Relaxed structures: Fm-3m KF(100) on Ibam Na3AgO2(001)

4 cells of KF(100) on 1 of Na3AgO2(001), with [001] along [100]; the film is strained by +2.3% and +2.1% in the plane and −0.6% along its normal. The learned potential PET-MAD placed the film on the substrate, for up to three pairs of terminations. DFT then relaxed up to 6 Å on each side of the interface, with the rest of the substrate held and the rest of the film rigid, and the same atoms of each slab alone.

The interface (16 Ag, 28 F, 28 K, 48 Na and 32 O atoms), relaxed in r2SCAN+rVV10:
152
Lattice="5.3975 0 0 0 10.7751 0 0 0 53.76" pbc="T T F"
Na 2.694 5.378 6.706
Na 4.886 2.129 6.843
Na 0.509 8.637 6.843
Ag 2.698 10.773 7.834
O 3.953 3.946 7.923
Ag 5.396 5.383 7.873
O 1.44 6.82 7.921
O 1.22 1.415 8.006
O 4.177 9.36 8.008
Na 0.001 -0.001 9.344
Na 2.716 2.579 9.262
Na 2.684 8.188 9.258
Na 0.059 2.81 9.445
Na 5.339 7.962 9.446
Na 2.7 5.384 9.451
O 4.175 1.472 10.814
O 1.499 3.943 10.832
Ag 0 5.388 10.836
O 3.898 6.83 10.833
O 1.221 9.299 10.813
Ag 2.699 10.772 10.8
Na 0 0 12.274
Na 2.699 2.587 12.274
Na 0 2.801 12.274
Na 2.699 5.388 12.274
Na 0 7.974 12.274
Na 2.699 8.189 12.274
Ag 2.699 0 13.732
O 1.212 1.462 13.732
O 3.911 3.925 13.732
Ag 0 5.388 13.732
O 1.487 6.85 13.732
O 4.186 9.313 13.732
Na 0 0 15.189
Na 2.699 2.587 15.189
Na 0 2.801 15.189
Na 2.699 5.388 15.189
Na 0 7.974 15.189
Na 2.699 8.189 15.189
Ag 2.699 0 16.648
O 4.186 1.462 16.648
O 1.487 3.925 16.648
Ag 0 5.388 16.648
O 3.911 6.85 16.648
O 1.212 9.313 16.648
Na 0 0 18.105
Na 2.699 2.587 18.105
Na 0 2.801 18.105
Na 2.699 5.388 18.105
Na 0 7.974 18.105
Na 2.699 8.189 18.105
Ag 2.699 0 19.563
O 1.212 1.462 19.563
O 3.911 3.925 19.563
Ag 0 5.388 19.563
O 1.487 6.85 19.563
O 4.186 9.313 19.563
Na 0 0 21.021
Na 2.699 2.587 21.021
Na 0 2.801 21.021
Na 2.699 5.388 21.021
Na 0 7.974 21.021
Na 2.699 8.189 21.021
Ag 2.699 0 22.479
O 4.186 1.462 22.479
O 1.487 3.925 22.479
Ag 0 5.388 22.479
O 3.911 6.85 22.479
O 1.212 9.313 22.479
Na 0 0 23.937
Na 2.699 2.587 23.937
Na 0 2.801 23.937
Na 2.699 5.388 23.937
Na 0 7.974 23.937
Na 2.699 8.189 23.937
Ag 2.698 0 25.382
O 1.197 1.445 25.387
O 3.919 3.906 25.415
Ag -0.001 5.387 25.397
O 1.477 6.868 25.415
O 4.199 9.329 25.387
Na 5.396 0 26.82
Na 2.644 2.535 26.82
Na 2.698 5.388 26.837
Na 2.751 8.239 26.819
Na 0.016 2.779 26.961
Na 5.379 7.996 26.96
Ag 2.697 0 28.345
O 4.129 1.463 28.348
O 1.494 4.003 28.269
Ag 0 5.388 28.279
O 3.901 6.771 28.269
O 1.265 9.311 28.347
Na 3.455 3.495 29.22
Na 1.943 7.284 29.222
Na 5.394 10.771 29.599
K 1.129 3.97 31.114
K 4.262 6.793 31.117
F 1.066 1.202 31.321
F 3.857 3.976 31.306
F 1.534 6.793 31.305
F 4.321 9.565 31.32
K 3.753 1.372 31.424
K 1.634 9.397 31.428
K 1.246 1.351 33.944
F 1.278 4.014 33.854
K 3.982 4.071 33.908
K 1.403 6.688 33.908
F 4.108 6.746 33.855
K 4.137 9.409 33.944
F 3.949 1.346 33.95
F 1.433 9.413 33.952
F 1.344 1.337 36.541
K 4.043 1.337 36.541
K 1.344 4.031 36.541
F 4.043 4.031 36.541
F 1.344 6.725 36.541
K 4.043 6.725 36.541
K 1.344 9.419 36.541
F 4.043 9.419 36.541
K 1.344 1.337 39.165
F 4.043 1.337 39.165
F 1.344 4.031 39.165
K 4.043 4.031 39.165
K 1.344 6.725 39.165
F 4.043 6.725 39.165
F 1.344 9.419 39.165
K 4.043 9.419 39.165
F 1.344 1.337 41.788
K 4.043 1.337 41.788
K 1.344 4.031 41.788
F 4.043 4.031 41.788
F 1.344 6.725 41.788
K 4.043 6.725 41.788
K 1.344 9.419 41.788
F 4.043 9.419 41.788
K 1.353 1.345 44.415
F 4.041 1.34 44.427
F 1.342 4.033 44.427
K 4.052 4.039 44.415
K 1.353 6.733 44.415
F 4.041 6.727 44.427
F 1.342 9.421 44.427
K 4.052 9.427 44.415
F 1.342 1.335 47.02
K 4.042 1.337 47.04
K 1.343 4.031 47.04
F 4.04 4.029 47.02
F 1.342 6.723 47.02
K 4.042 6.725 47.04
K 1.343 9.419 47.04
F 4.04 9.416 47.02

The strained slab of Fm-3m KF(100) alone (28 F and 28 K atoms), relaxed in r2SCAN+rVV10:
56
Lattice="5.3975 0 0 0 10.7751 0 0 0 28.8" pbc="T T F"
F 1.348 1.328 6.542
K 4.048 1.328 6.524
K 1.349 4.022 6.524
F 4.047 4.021 6.542
F 1.348 6.715 6.542
K 4.048 6.716 6.524
K 1.349 9.409 6.524
F 4.047 9.409 6.542
F 4.047 1.328 9.144
F 1.348 4.022 9.144
F 4.047 6.716 9.144
F 1.348 9.41 9.144
K 1.349 1.328 9.154
K 4.048 4.022 9.154
K 1.349 6.716 9.154
K 4.048 9.409 9.154
F 1.349 1.328 11.777
K 4.048 1.328 11.777
K 1.349 4.022 11.777
F 4.048 4.022 11.777
F 1.349 6.715 11.777
K 4.048 6.715 11.777
K 1.349 9.409 11.777
F 4.048 9.409 11.777
K 1.349 1.328 14.4
F 4.048 1.328 14.4
F 1.349 4.022 14.4
K 4.048 4.022 14.4
K 1.349 6.715 14.4
F 4.048 6.715 14.4
F 1.349 9.409 14.4
K 4.048 9.409 14.4
F 1.349 1.328 17.023
K 4.048 1.328 17.023
K 1.349 4.022 17.023
F 4.048 4.022 17.023
F 1.349 6.715 17.023
K 4.048 6.715 17.023
K 1.349 9.409 17.023
F 4.048 9.409 17.023
K 1.359 1.336 19.65
K 4.058 4.029 19.65
K 1.359 6.723 19.65
K 4.058 9.417 19.65
F 4.046 1.33 19.662
F 1.347 4.024 19.662
F 4.046 6.718 19.662
F 1.347 9.411 19.662
F 1.347 1.325 22.255
K 4.047 1.328 22.276
K 1.349 4.021 22.276
F 4.046 4.019 22.255
F 1.347 6.713 22.255
K 4.047 6.715 22.276
K 1.349 9.409 22.276
F 4.046 9.407 22.255
